Relaxed structures from a DFT study of Ta(NMe2)5 adsorbed on amorphous SiO2 with 4.1 OH per nm²

They can include metastable forms and reference structures, such as a clean host or a free molecule. Learned potentials proposed many of the starting structures, and made any amorphous part.

A slab (C10H42N5O60Si29Ta), relaxed in r2SCAN+rVV10 with the first 34 atoms held:
147
Lattice="12.0481 0 0 -0.1842 12.0409 0 0 0 35" pbc="T T F"
H 6.495 8.504 5
H 1.397 2.37 5.221
H 5.891 4.253 5.189
H 11.44 11.547 5.236
O 0.269 11.591 5.618
O 0.771 2.226 5.933
O 8.161 3.645 6.092
H 10.633 4.226 6.212
Si 6.606 3.958 6.436
Si 6.571 8.685 6.449
Si 0.771 0.764 6.654
O 7.192 10.182 6.744
H 2.94 4.14 6.884
Si 9.444 3.98 7.027
O 5.941 2.668 7.147
O 7.549 7.546 7.092
O 5.076 8.57 7.086
O 2.237 0.405 7.21
O 6.488 5.182 7.481
O 9.145 0.083 7.704
O 11.695 0.874 7.784
O 9.067 5.368 7.81
O 3.884 10.753 7.875
O 9.703 2.679 7.951
Si 7.654 6.183 7.968
Si 7.948 10.878 8
Si 3.326 0.06 8.346
Si 10.2 1.178 8.301
Si 4.285 9.267 8.312
O 8.806 9.659 8.647
O 2.967 8.441 8.835
O 6.863 11.426 9.101
O 5.329 9.28 9.562
O 2.308 11.819 9.685
Si 3.015 4.296 8.332
O 3.031 5.892 8.463
O 4.474 1.161 8.663
Si 5.367 2.514 8.666
O 4.38 3.739 8.992
O 1.802 3.602 9.159
O 7.311 6.418 9.533
Si 2.855 7.021 9.574
O 6.543 2.633 9.789
O 10.363 1.097 9.901
Si 9.191 9.463 10.213
O 1.414 6.786 10.273
O 10.685 9.981 10.467
O 11.739 3.265 10.584
O 4.133 7.038 10.589
Si 1.304 3.321 10.678
O 8.995 7.951 10.703
Si 7.114 11.496 10.706
O 9.06 3.176 10.802
Si 10.464 2.345 10.938
Si 4.971 8.404 10.915
O 7.987 0.867 10.996
Si 7.619 2.436 10.988
Si 7.658 7.067 10.968
Si 2.004 0.29 11.132
O 8.176 10.357 11.107
O 1.967 1.924 11.224
O 0.323 11.803 11.347
O 6.412 7.991 11.5
O 1.703 4.582 11.649
Si 1.167 6.132 11.744
Si 11.447 10.557 11.764
O 5.882 11.374 11.754
O 3.999 9.276 11.866
O 7.934 6.021 12.157
O 11.714 6.199 12.319
O 0.306 9.33 12.286
O 2.741 11.63 12.275
O 10.736 1.776 12.422
O 7.092 2.742 12.487
O 1.99 7.168 12.714
O 10.39 11.17 12.851
Si 3.367 10.289 12.957
H 3.983 5.192 13.336
Si 1.175 8.451 13.342
Si 5.942 11.322 13.407
Si 10.263 0.625 13.455
H 7.97 10.377 13.53
O 9.714 7.271 13.645
O 8.702 0.884 13.726
Si 8.327 6.418 13.706
Si 7.397 1.867 13.847
Si 11.186 6.589 13.857
O 2.29 9.495 13.885
O 7.087 10.275 13.902
O 6.209 0.774 14.009
H 1.505 2.217 13.985
O 4.545 10.735 13.953
H 3.907 3.587 14.086
H 7.019 8.202 14.15
C 4.258 4.609 14.221
H 1.524 3.958 14.277
H 5.351 4.597 14.3
O 7.147 7.277 14.406
O 0.143 7.807 14.397
O 8.601 5.079 14.579
H 3.681 7.154 14.624
C 1.246 2.999 14.713
H 0.16 2.995 14.845
H 9.61 5.027 14.787
O 11.127 5.356 14.827
O 11.002 0.75 14.89
H 11.891 0.398 14.965
H 7.849 3.725 14.963
O 7.444 2.829 15.116
N 3.664 5.213 15.412
C 4.026 6.628 15.519
H 5.111 6.755 15.587
H 1.989 0.671 15.746
H 4.556 2.144 15.714
N 1.971 2.761 15.957
H 0.338 5.09 15.972
H 3.554 7.091 16.388
C 1.701 1.439 16.482
H 0.638 1.298 16.719
C 4.815 1.974 16.756
H 5.9 2.069 16.845
H 1.255 7.125 16.832
Ta 2.857 4.268 16.914
H 4.538 0.941 17.01
N 0.702 5.092 16.958
H 11.578 6.84 17.072
H 11.764 3.246 17.216
H 2.275 1.262 17.39
C 0.53 6.506 17.356
H 10.746 4.668 17.476
N 4.148 2.929 17.638
C 11.742 4.249 17.637
H 4.99 5.693 17.859
H 0.666 6.621 18.427
N 3.048 5.316 18.625
H 11.936 4.195 18.709
C 4.39 5.874 18.755
H 4.343 6.96 18.911
C 4.514 2.645 19.011
H 5.6 2.726 19.153
H 4.236 1.616 19.281
H 4.929 5.431 19.602
H 4.017 3.32 19.703
H 1.357 4.962 19.821
C 2.337 5.433 19.874
H 2.193 6.484 20.16
H 2.891 4.956 20.696

A slab (C10H42N5O60Si29Ta), relaxed in r2SCAN+rVV10 with the first 34 atoms held:
147
Lattice="12.0481 0 0 -0.1842 12.0409 0 0 0 35" pbc="T T F"
H 6.495 8.504 5
H 1.397 2.37 5.221
H 5.891 4.253 5.189
H 11.44 11.547 5.236
O 0.269 11.591 5.618
O 0.771 2.226 5.933
O 8.161 3.645 6.092
H 10.633 4.226 6.212
Si 6.606 3.958 6.436
Si 6.571 8.685 6.449
Si 0.771 0.764 6.654
O 7.192 10.182 6.744
H 2.94 4.14 6.884
Si 9.444 3.98 7.027
O 5.941 2.668 7.147
O 7.549 7.546 7.092
O 5.076 8.57 7.086
O 2.237 0.405 7.21
O 6.488 5.182 7.481
O 9.145 0.083 7.704
O 11.695 0.874 7.784
O 9.067 5.368 7.81
O 3.884 10.753 7.875
O 9.703 2.679 7.951
Si 7.654 6.183 7.968
Si 7.948 10.878 8
Si 3.326 0.06 8.346
Si 10.2 1.178 8.301
Si 4.285 9.267 8.312
O 8.806 9.659 8.647
O 2.967 8.441 8.835
O 6.863 11.426 9.101
O 5.329 9.28 9.562
O 2.308 11.819 9.685
Si 3.018 4.293 8.329
O 3.033 5.889 8.46
O 4.475 1.16 8.662
Si 5.368 2.512 8.667
O 4.382 3.739 8.993
O 1.804 3.591 9.148
O 7.308 6.416 9.533
Si 2.857 7.019 9.569
O 6.537 2.626 9.8
O 10.36 1.099 9.902
Si 9.188 9.458 10.213
O 1.41 6.79 10.255
O 10.681 9.972 10.475
O 11.73 3.275 10.56
O 4.133 7.036 10.584
Si 1.296 3.317 10.664
O 8.991 7.947 10.705
Si 7.112 11.494 10.706
O 9.051 3.179 10.798
Si 10.459 2.357 10.927
Si 4.968 8.401 10.914
O 7.992 0.861 10.999
Si 7.616 2.428 10.997
Si 7.653 7.063 10.969
Si 1.995 0.284 11.133
O 8.17 10.35 11.108
O 1.948 1.918 11.218
O 0.315 11.789 11.342
O 6.409 7.989 11.501
O 1.692 4.583 11.628
Si 1.158 6.132 11.722
Si 11.442 10.548 11.773
O 5.878 11.375 11.751
O 3.997 9.272 11.866
O 7.93 6.017 12.157
O 11.701 6.214 12.285
O 0.287 9.32 12.313
O 2.731 11.617 12.274
O 10.742 1.799 12.414
O 7.106 2.721 12.504
O 1.98 7.162 12.698
O 10.377 11.166 12.853
Si 3.358 10.278 12.96
Si 1.167 8.431 13.348
Si 10.295 0.637 13.434
H 7.94 10.31 13.431
Si 5.94 11.306 13.403
O 8.732 0.869 13.736
H 2.383 2.98 13.73
Si 8.314 6.401 13.712
O 9.707 7.25 13.662
Si 11.181 6.561 13.834
Si 7.417 1.842 13.859
O 2.288 9.472 13.889
O 7.086 10.25 13.878
O 6.231 0.747 14.025
O 4.538 10.732 13.951
H 6.986 8.168 14.155
H 0.74 2.847 14.389
H 3.614 6.513 14.403
O 7.132 7.249 14.42
O 0.145 7.763 14.404
C 1.724 3.305 14.544
H 1.607 4.386 14.466
O 8.589 5.056 14.576
H 4.001 4.811 14.68
H 9.608 4.986 14.735
O 11.118 5.282 14.743
O 11.198 0.808 14.779
H 7.841 3.702 14.973
H 3.276 1.207 15.075
O 7.472 2.793 15.137
C 3.997 5.799 15.139
H 11.257 0.028 15.335
H 5.026 6.081 15.385
H 1.638 0.929 15.676
N 2.32 2.924 15.821
C 2.563 1.492 15.859
H 0.064 4.747 15.984
H 5.063 3.49 16.122
H 2.62 7.84 16.168
N 3.153 5.814 16.335
H 11.873 2.457 16.555
H 10.429 3.463 16.713
H 2.973 1.194 16.823
H 5.314 1.914 16.865
C 3.067 7.157 16.898
N 0.214 4.483 16.993
C 5.184 2.983 17.075
C 11.426 3.27 17.12
H 4.063 7.54 17.154
Ta 2.482 4.249 17.289
H 10.611 5.762 17.279
H 6.116 3.344 17.527
H 0.142 6.531 17.48
C 11.619 5.624 17.678
H 2.446 7.169 17.796
N 4.056 3.226 17.964
H 11.322 2.977 18.165
H 11.574 5.456 18.751
H 4.339 1.437 19.034
C 4.243 2.518 19.21
N 2.031 4.668 19.218
H 3.841 5.763 19.18
H 5.166 2.839 19.713
H 0.358 3.502 19.725
H 3.403 2.676 19.884
C 3.066 5.449 19.882
C 1.106 4.141 20.192
H 2.638 6.352 20.338
H 0.579 4.944 20.727
H 3.561 4.873 20.677
H 1.625 3.543 20.956

A slab (C10H42N5O60Si29Ta), relaxed in r2SCAN+rVV10 with the first 34 atoms held:
147
Lattice="12.0481 0 0 -0.1842 12.0409 0 0 0 35" pbc="T T F"
H 6.495 8.504 5
H 1.397 2.37 5.221
H 5.891 4.253 5.189
H 11.44 11.547 5.236
O 0.269 11.591 5.618
O 0.771 2.226 5.933
O 8.161 3.645 6.092
H 10.633 4.226 6.212
Si 6.606 3.958 6.436
Si 6.571 8.685 6.449
Si 0.771 0.764 6.654
O 7.192 10.182 6.744
H 2.94 4.14 6.884
Si 9.444 3.98 7.027
O 5.941 2.668 7.147
O 7.549 7.546 7.092
O 5.076 8.57 7.086
O 2.237 0.405 7.21
O 6.488 5.182 7.481
O 9.145 0.083 7.704
O 11.695 0.874 7.784
O 9.067 5.368 7.81
O 3.884 10.753 7.875
O 9.703 2.679 7.951
Si 7.654 6.183 7.968
Si 7.948 10.878 8
Si 3.326 0.06 8.346
Si 10.2 1.178 8.301
Si 4.285 9.267 8.312
O 8.806 9.659 8.647
O 2.967 8.441 8.835
O 6.863 11.426 9.101
O 5.329 9.28 9.562
O 2.308 11.819 9.685
Si 3.003 4.287 8.325
O 2.997 5.882 8.468
O 4.475 1.16 8.661
Si 5.363 2.516 8.668
O 4.368 3.737 8.992
O 1.777 3.57 9.111
O 7.321 6.421 9.536
Si 2.84 7.022 9.568
O 6.531 2.636 9.801
O 10.351 1.096 9.905
Si 9.194 9.474 10.216
O 1.382 6.821 10.254
O 10.68 10.004 10.496
Si 1.294 3.31 10.637
O 11.725 3.266 10.582
O 4.123 7.027 10.576
O 8.997 7.963 10.718
Si 7.103 11.489 10.707
O 9.042 3.171 10.813
Si 10.449 2.345 10.943
Si 4.957 8.396 10.908
O 7.956 0.864 11.025
Si 7.598 2.435 11.012
Si 7.657 7.078 10.968
Si 2.012 0.286 11.137
O 8.175 10.361 11.105
O 1.961 1.92 11.185
O 0.338 11.786 11.388
O 6.399 7.982 11.498
O 1.72 4.601 11.561
Si 1.176 6.136 11.715
O 5.866 11.324 11.738
O 3.965 9.261 11.841
Si 11.421 10.575 11.812
O 7.953 6.036 12.161
O 2.769 11.636 12.271
O 10.723 1.793 12.431
O 11.733 6.126 12.351
O 0.219 9.314 12.365
O 7.077 2.749 12.512
O 1.972 7.192 12.676
Si 3.367 10.278 12.949
O 10.365 11.213 12.886
H 3.535 3.774 13.028
H 0.997 3.284 13.378
Si 1.173 8.452 13.356
Si 5.946 11.271 13.391
Si 10.251 0.672 13.5
H 8.004 10.396 13.529
H 3.882 2.167 13.674
Si 8.303 6.403 13.719
O 9.751 7.15 13.737
O 8.69 0.933 13.775
H 1.495 1.68 13.935
Si 7.338 1.852 13.87
Si 11.246 6.559 13.867
O 2.276 9.506 13.876
O 7.117 10.251 13.878
O 4.564 10.665 13.944
O 6.186 0.724 13.972
C 3.679 3.211 13.957
H 7.037 8.227 14.166
C 1.336 2.726 14.255
H 4.063 5.978 14.437
O 7.165 7.3 14.412
O 0.187 7.742 14.432
H 4.567 3.592 14.463
O 8.473 5.029 14.581
N 2.526 3.307 14.828
O 11.217 5.279 14.842
O 10.983 0.822 14.933
H 9.398 4.878 14.858
H 11.936 0.72 14.993
H 0.511 2.747 14.968
H 2.382 6.011 14.986
H 7.608 3.68 15.06
O 7.26 2.771 15.173
C 3.416 6.134 15.311
H 3.044 0.959 15.363
H 11.908 5.051 15.559
H 3.55 7.177 15.635
H 5.784 5.268 15.937
H 1.563 11.959 16.009
C 2.55 0.628 16.274
N 3.728 5.223 16.4
Ta 2.417 3.742 16.792
C 5.112 5.385 16.798
H 3.28 0.043 16.854
N 2.044 1.75 17.04
N 0.603 4.697 17.015
H 11.483 2.93 17.09
H 5.296 6.39 17.201
H 1.404 6.646 17.185
H 10.576 4.435 17.309
H 11.687 6.557 17.286
C 11.518 3.923 17.541
H 5.389 4.645 17.546
C 0.573 6.055 17.57
H 0.523 0.693 18.043
C 1.44 1.257 18.268
H 4.104 1.694 18.512
N 3.314 3.636 18.604
H 11.574 3.812 18.631
H 0.624 6.046 18.666
H 2.112 0.581 18.815
H 1.178 2.079 18.935
H 2.902 5.669 18.988
C 4.139 2.578 19.146
H 5.19 2.895 19.223
C 3.43 4.824 19.432
H 4.477 5.126 19.575
H 3.816 2.297 20.159
H 3.005 4.64 20.428

A slab (C10H42N5O60Si29Ta), relaxed in r2SCAN+rVV10 with the first 34 atoms held:
147
Lattice="12.0481 0 0 -0.1842 12.0409 0 0 0 35" pbc="T T F"
H 6.495 8.504 5
H 1.397 2.37 5.221
H 5.891 4.253 5.189
H 11.44 11.547 5.236
O 0.269 11.591 5.618
O 0.771 2.226 5.933
O 8.161 3.645 6.092
H 10.633 4.226 6.212
Si 6.606 3.958 6.436
Si 6.571 8.685 6.449
Si 0.771 0.764 6.654
O 7.192 10.182 6.744
H 2.94 4.14 6.884
Si 9.444 3.98 7.027
O 5.941 2.668 7.147
O 7.549 7.546 7.092
O 5.076 8.57 7.086
O 2.237 0.405 7.21
O 6.488 5.182 7.481
O 9.145 0.083 7.704
O 11.695 0.874 7.784
O 9.067 5.368 7.81
O 3.884 10.753 7.875
O 9.703 2.679 7.951
Si 7.654 6.183 7.968
Si 7.948 10.878 8
Si 3.326 0.06 8.346
Si 10.2 1.178 8.301
Si 4.285 9.267 8.312
O 8.806 9.659 8.647
O 2.967 8.441 8.835
O 6.863 11.426 9.101
O 5.329 9.28 9.562
O 2.308 11.819 9.685
Si 3.004 4.288 8.325
O 2.998 5.882 8.468
O 4.475 1.16 8.661
Si 5.363 2.515 8.668
O 4.368 3.737 8.992
O 1.778 3.57 9.111
O 7.322 6.42 9.536
Si 2.839 7.022 9.568
O 6.531 2.632 9.802
O 10.351 1.096 9.905
Si 9.195 9.474 10.216
O 1.382 6.821 10.255
O 10.681 10.003 10.498
Si 1.295 3.31 10.637
O 11.726 3.266 10.579
O 4.123 7.027 10.576
O 8.999 7.962 10.717
Si 7.103 11.488 10.707
O 9.042 3.171 10.81
Si 10.45 2.346 10.941
Si 4.958 8.395 10.908
O 7.956 0.862 11.03
Si 7.599 2.434 11.012
Si 7.659 7.077 10.969
Si 2.012 0.286 11.137
O 8.176 10.36 11.105
O 1.961 1.92 11.185
O 0.338 11.786 11.39
O 6.4 7.981 11.497
O 1.72 4.601 11.561
Si 1.175 6.136 11.716
O 5.866 11.321 11.737
O 3.967 9.261 11.843
Si 11.419 10.576 11.815
O 7.958 6.037 12.163
O 2.769 11.634 12.271
O 10.723 1.797 12.431
O 11.733 6.125 12.354
O 0.214 9.316 12.374
O 7.082 2.752 12.513
O 1.971 7.193 12.677
O 10.36 11.217 12.884
H 3.543 3.833 13.046
Si 3.368 10.277 12.95
H 1.012 3.298 13.375
Si 1.173 8.452 13.359
Si 5.947 11.271 13.39
Si 10.255 0.677 13.502
H 8.007 10.399 13.535
H 3.893 2.216 13.665
Si 8.304 6.404 13.722
O 9.753 7.149 13.744
O 8.697 0.943 13.79
H 1.513 1.698 13.937
Si 7.34 1.856 13.872
Si 11.248 6.557 13.873
O 2.277 9.505 13.877
O 7.119 10.252 13.879
O 4.564 10.666 13.944
O 6.19 0.724 13.968
C 3.686 3.254 13.966
H 7.038 8.23 14.166
C 1.347 2.744 14.255
O 7.165 7.302 14.412
O 0.19 7.739 14.437
H 4.572 3.63 14.481
H 4.064 6.012 14.482
O 8.469 5.031 14.586
N 2.531 3.332 14.835
O 11.22 5.276 14.847
O 11 0.824 14.928
H 9.393 4.877 14.863
H 11.956 0.746 14.977
H 0.518 2.761 14.962
H 2.381 6.034 15.024
H 7.598 3.684 15.064
O 7.249 2.775 15.174
H 3.072 0.979 15.349
C 3.412 6.155 15.355
H 11.908 5.049 15.566
H 3.543 7.194 15.692
H 5.78 5.295 15.982
H 1.595 11.962 15.974
C 2.574 0.634 16.253
N 3.722 5.231 16.434
H 3.304 0.049 16.832
Ta 2.414 3.742 16.803
C 5.104 5.393 16.842
N 2.054 1.744 17.026
N 0.596 4.686 17.028
H 11.482 2.915 17.082
H 1.388 6.637 17.218
H 10.569 4.415 17.312
H 5.279 6.392 17.264
H 11.671 6.54 17.31
C 11.512 3.903 17.543
H 5.38 4.641 17.578
C 0.558 6.04 17.594
H 0.533 0.665 18.005
C 1.443 1.234 18.244
H 4.104 1.681 18.506
N 3.302 3.618 18.618
H 11.564 3.782 18.631
H 0.604 6.021 18.69
H 2.116 0.557 18.79
H 1.169 2.046 18.918
H 2.879 5.644 19.026
C 4.126 2.555 19.154
H 5.174 2.877 19.251
C 3.408 4.796 19.462
H 4.454 5.101 19.613
H 3.79 2.257 20.158
H 2.981 4.597 20.454

A slab (C10H42N5O60Si29Ta), relaxed in r2SCAN+rVV10 with the first 34 atoms held:
147
Lattice="12.0481 0 0 -0.1842 12.0409 0 0 0 35" pbc="T T F"
H 6.495 8.504 5
H 1.397 2.37 5.221
H 5.891 4.253 5.189
H 11.44 11.547 5.236
O 0.269 11.591 5.618
O 0.771 2.226 5.933
O 8.161 3.645 6.092
H 10.633 4.226 6.212
Si 6.606 3.958 6.436
Si 6.571 8.685 6.449
Si 0.771 0.764 6.654
O 7.192 10.182 6.744
H 2.94 4.14 6.884
Si 9.444 3.98 7.027
O 5.941 2.668 7.147
O 7.549 7.546 7.092
O 5.076 8.57 7.086
O 2.237 0.405 7.21
O 6.488 5.182 7.481
O 9.145 0.083 7.704
O 11.695 0.874 7.784
O 9.067 5.368 7.81
O 3.884 10.753 7.875
O 9.703 2.679 7.951
Si 7.654 6.183 7.968
Si 7.948 10.878 8
Si 3.326 0.06 8.346
Si 10.2 1.178 8.301
Si 4.285 9.267 8.312
O 8.806 9.659 8.647
O 2.967 8.441 8.835
O 6.863 11.426 9.101
O 5.329 9.28 9.562
O 2.308 11.819 9.685
Si 3.024 4.285 8.322
O 3.018 5.88 8.454
O 4.47 1.163 8.66
Si 5.365 2.511 8.661
O 4.39 3.745 8.993
O 1.816 3.541 9.11
O 7.352 6.404 9.549
Si 2.848 7.015 9.558
O 6.546 2.612 9.773
O 10.351 1.098 9.905
O 1.389 6.783 10.229
Si 9.174 9.497 10.225
O 11.754 3.262 10.535
O 10.635 10.071 10.525
Si 1.321 3.294 10.632
O 4.127 7.023 10.57
O 9.056 3.195 10.724
O 9.027 7.974 10.699
Si 7.083 11.506 10.709
Si 10.46 2.376 10.906
Si 4.981 8.378 10.911
Si 7.629 2.448 10.966
Si 7.71 7.07 10.976
Si 1.985 0.27 11.132
O 7.966 0.87 11.052
O 8.112 10.341 11.107
O 1.973 1.911 11.225
O 0.29 11.841 11.374
O 6.417 7.931 11.502
O 1.75 4.572 11.562
Si 1.169 6.101 11.69
O 5.815 11.393 11.712
Si 11.369 10.646 11.844
O 4.026 9.226 11.897
O 8.092 6.064 12.183
O 2.715 11.555 12.236
O 11.729 6.022 12.315
O 10.688 1.899 12.424
O 0.174 9.392 12.397
O 7.132 2.842 12.452
O 1.905 7.197 12.658
O 10.308 11.316 12.896
Si 3.34 10.237 12.96
H 3.498 3.352 13.061
Si 1.08 8.444 13.352
Si 5.875 11.399 13.365
Si 10.281 0.781 13.524
Si 8.441 6.515 13.716
H 7.985 10.728 13.73
Si 7.34 1.973 13.829
H 7.604 8.679 13.824
O 6.159 0.868 13.902
O 8.715 1.072 13.868
H 2.984 1.294 13.889
H 3.033 4.839 13.924
O 2.251 9.445 13.874
O 7.078 10.447 13.901
O 4.511 10.763 13.934
H 1.344 3.115 13.981
C 3.256 3.782 14.037
Si 11.522 6.199 13.956
O 8.374 8.103 13.95
O 9.927 6.092 14.164
O 0.04 7.709 14.356
N 2.113 3.071 14.648
O 7.362 5.691 14.65
H 10.423 3.577 14.685
H 4.12 3.663 14.686
O 11.255 0.829 14.804
C 2.503 1.657 14.8
O 0.293 5.102 14.761
H 7.259 3.927 14.889
H 1.634 1.04 15.012
O 7.193 2.971 15.072
H 3.505 6.847 15.087
H 11.355 1.619 15.374
H 7.213 6.072 15.52
H 3.222 1.574 15.613
C 10.156 3.411 15.729
H 9.519 2.526 15.805
H 1.95 7.187 15.876
H 9.516 4.248 16.04
C 2.946 6.773 16.033
H 4.913 5.119 16.056
Ta 1.093 4.371 16.483
N 2.866 5.395 16.486
N 11.333 3.267 16.574
H 3.467 7.411 16.762
C 4.187 4.942 16.864
H 1.059 1.231 17.03
H 10.438 5.588 16.972
H 4.191 3.876 17.088
H 10.911 7.263 17.291
N 0.372 5.837 17.646
C 11.019 6.224 17.634
H 4.558 5.487 17.748
H 2.662 1.091 17.781
C 1.686 1.591 17.842
H 10.421 1.767 17.782
N 1.823 3.034 17.803
C 10.849 2.777 17.863
H 10.047 3.428 18.24
H 0.969 7.791 18.18
H 2.155 6.523 18.53
C 1.093 6.751 18.511
H 11.639 2.768 18.608
H 10.583 6.165 18.64
H 1.226 1.274 18.787
H 2.591 4.558 19.048
C 2.409 3.486 19.056
H 3.363 2.978 19.253
H 0.705 6.692 19.537
H 1.739 3.26 19.899

A slab (C10H42N5O60Si29Ta), relaxed in r2SCAN+rVV10 with the first 34 atoms held:
147
Lattice="12.0481 0 0 -0.1842 12.0409 0 0 0 35" pbc="T T F"
H 6.495 8.504 5
H 1.397 2.37 5.221
H 5.891 4.253 5.189
H 11.44 11.547 5.236
O 0.269 11.591 5.618
O 0.771 2.226 5.933
O 8.161 3.645 6.092
H 10.633 4.226 6.212
Si 6.606 3.958 6.436
Si 6.571 8.685 6.449
Si 0.771 0.764 6.654
O 7.192 10.182 6.744
H 2.94 4.14 6.884
Si 9.444 3.98 7.027
O 5.941 2.668 7.147
O 7.549 7.546 7.092
O 5.076 8.57 7.086
O 2.237 0.405 7.21
O 6.488 5.182 7.481
O 9.145 0.083 7.704
O 11.695 0.874 7.784
O 9.067 5.368 7.81
O 3.884 10.753 7.875
O 9.703 2.679 7.951
Si 7.654 6.183 7.968
Si 7.948 10.878 8
Si 3.326 0.06 8.346
Si 10.2 1.178 8.301
Si 4.285 9.267 8.312
O 8.806 9.659 8.647
O 2.967 8.441 8.835
O 6.863 11.426 9.101
O 5.329 9.28 9.562
O 2.308 11.819 9.685
Si 3.004 4.296 8.331
O 2.971 5.889 8.487
O 4.469 1.167 8.663
Si 5.362 2.52 8.666
O 4.379 3.752 8.985
O 1.797 3.566 9.137
O 7.333 6.426 9.537
Si 2.829 7.028 9.594
O 6.537 2.632 9.793
O 10.369 1.111 9.902
Si 9.205 9.481 10.21
O 1.397 6.803 10.332
O 10.69 10.027 10.46
O 11.748 3.294 10.592
O 4.131 7.033 10.581
Si 1.32 3.322 10.668
O 9.014 7.971 10.718
Si 7.115 11.495 10.703
O 9.053 3.185 10.786
Si 10.466 2.372 10.924
Si 4.971 8.396 10.911
O 7.976 0.869 11.017
Si 7.614 2.441 10.993
Si 7.677 7.08 10.97
Si 2.031 0.3 11.139
O 8.189 10.368 11.105
O 1.971 1.929 11.222
O 0.356 11.805 11.393
O 6.415 7.98 11.499
O 1.775 4.581 11.615
O 5.882 11.33 11.736
Si 1.221 6.111 11.806
O 3.985 9.269 11.847
Si 11.446 10.576 11.775
O 7.996 6.036 12.153
O 0.262 9.312 12.28
O 2.811 11.664 12.256
O 10.729 1.809 12.409
O 7.101 2.757 12.494
O 11.817 6.032 12.522
O 2.01 7.205 12.736
Si 3.392 10.305 12.938
O 10.381 11.205 12.855
Si 1.185 8.49 13.337
H 8.005 10.345 13.449
Si 5.968 11.275 13.388
Si 10.267 0.667 13.452
Si 8.385 6.365 13.709
O 8.725 0.962 13.787
O 9.808 7.139 13.75
Si 7.356 1.865 13.851
H 2.048 3.461 13.89
O 2.265 9.575 13.85
O 7.143 10.258 13.872
O 4.584 10.676 13.944
O 6.214 0.731 13.96
Si 11.308 6.566 14.013
H 7.06 8.125 14.214
H 0.335 3.409 14.328
O 0.17 7.874 14.421
O 8.619 4.959 14.512
O 7.227 7.204 14.452
C 1.343 3.212 14.694
H 11.96 0.504 14.911
O 11.06 0.83 14.858
H 1.454 2.127 14.866
H 9.522 4.928 14.896
H 7.665 3.683 15.029
O 7.265 2.795 15.146
O 11.336 5.447 15.153
H 3.704 4.014 15.448
H 2.869 6.125 15.384
H 2.854 7.884 15.563
H 10.968 3.053 15.93
N 1.638 3.966 15.893
C 2.77 6.934 16.102
C 3.026 3.717 16.26
H 3.208 2.648 16.443
H 10.636 7.646 16.445
H 1.137 8.934 16.707
N 1.502 6.863 16.819
H 3.62 6.894 16.798
N 10.976 3.243 16.931
H 8.927 2.662 16.994
H 9.215 4.42 16.965
Ta 0.409 5.205 16.972
H 9.148 6.845 16.99
H 0.375 1.736 17.167
H 3.305 4.275 17.152
C 9.577 3.467 17.344
C 10.134 7.216 17.311
H 10.752 1.181 17.39
C 1.262 8.144 17.459
C 11.448 2.004 17.568
N 10.934 6.175 17.935
H 9.948 8.036 18.019
H 0.371 8.112 18.082
H 2.119 8.426 18.087
H 1.803 2.61 18.353
H 9.542 3.501 18.431
H 11.54 2.173 18.64
N 1.226 4.6 18.724
C 1.811 3.347 19.149
H 9.317 5.662 19.206
C 10.392 5.888 19.249
H 2.858 3.496 19.452
H 0.996 6.541 19.53
H 10.905 5.042 19.705
C 1.505 5.605 19.741
H 2.584 5.805 19.803
H 10.501 6.758 19.914
H 1.289 2.926 20.021
H 1.179 5.26 20.733
